Relaxed structures: F-43m GaP(110) on R3m MoS2(0001)

4 cells of GaP(110) on 10 of MoS2(0001), with [001] along [10-10]; the film is strained by +3.4% and +1.3% in the plane and −0.8% along its normal. The learned potential PET-MAD placed the film on the substrate, for up to three pairs of terminations. DFT then relaxed up to 6 Å on each side of the interface, with the rest of the substrate held and the rest of the film rigid, and the same atoms of each slab alone.

The strained slab of F-43m GaP(110) alone (40 Ga and 40 P atoms), relaxed in r2SCAN+rVV10:
80
Lattice="0 5.5037 0 -15.8878 0 0 0 0 30.72" pbc="T T F"
P -13.539 2.267 6.619
P -9.568 2.267 6.62
P -5.595 2.267 6.62
P -1.623 2.268 6.62
Ga -15.525 3.372 7.21
Ga -11.553 3.373 7.209
Ga -7.582 3.371 7.211
Ga -3.609 3.373 7.21
Ga -13.537 1.004 8.626
Ga -9.565 1.004 8.626
Ga -5.594 1.004 8.626
Ga -1.621 1.004 8.626
P -15.523 5.166 8.695
P -11.552 5.166 8.695
P -7.58 5.165 8.696
P -3.607 5.166 8.695
P -13.536 2.381 10.585
P -9.565 2.381 10.585
P -5.592 2.381 10.585
P -1.621 2.381 10.585
Ga -15.522 3.737 10.613
Ga -11.551 3.737 10.613
Ga -7.579 3.737 10.613
Ga -3.607 3.738 10.613
Ga -13.536 0.997 12.502
Ga -9.564 0.997 12.502
Ga -5.592 0.997 12.502
Ga -1.62 0.997 12.502
P -15.522 5.151 12.502
P -11.55 5.151 12.502
P -7.578 5.151 12.502
P -3.606 5.151 12.502
P -13.536 2.399 14.408
P -9.564 2.399 14.408
P -5.592 2.399 14.408
P -1.62 2.399 14.408
Ga -15.522 3.749 14.408
Ga -11.55 3.749 14.408
Ga -7.578 3.749 14.408
Ga -3.606 3.749 14.408
Ga -13.536 0.997 16.313
Ga -9.564 0.997 16.313
Ga -5.592 0.997 16.313
Ga -1.62 0.997 16.313
P -15.522 5.151 16.313
P -11.55 5.151 16.313
P -7.578 5.151 16.313
P -3.606 5.151 16.313
P -13.536 2.399 18.219
P -9.564 2.399 18.219
P -5.592 2.399 18.219
P -1.62 2.399 18.219
Ga -15.522 3.749 18.219
Ga -11.55 3.749 18.219
Ga -7.578 3.749 18.219
Ga -3.606 3.749 18.219
Ga -13.534 0.985 20.103
Ga -9.562 0.985 20.103
Ga -5.59 0.985 20.103
Ga -1.618 0.985 20.103
P -15.522 5.13 20.133
P -11.55 5.13 20.133
P -7.578 5.13 20.133
P -3.606 5.13 20.133
P -13.537 2.406 22.021
P -9.565 2.406 22.021
P -5.593 2.406 22.021
P -1.621 2.406 22.021
Ga -15.521 3.748 22.087
Ga -11.549 3.748 22.087
Ga -7.577 3.748 22.087
Ga -3.605 3.748 22.087
Ga -13.542 0.621 23.522
Ga -9.57 0.621 23.522
Ga -5.598 0.621 23.522
Ga -1.626 0.621 23.522
P -15.528 5.01 24.1
P -11.556 5.01 24.1
P -7.585 5.01 24.1
P -3.613 5.01 24.1
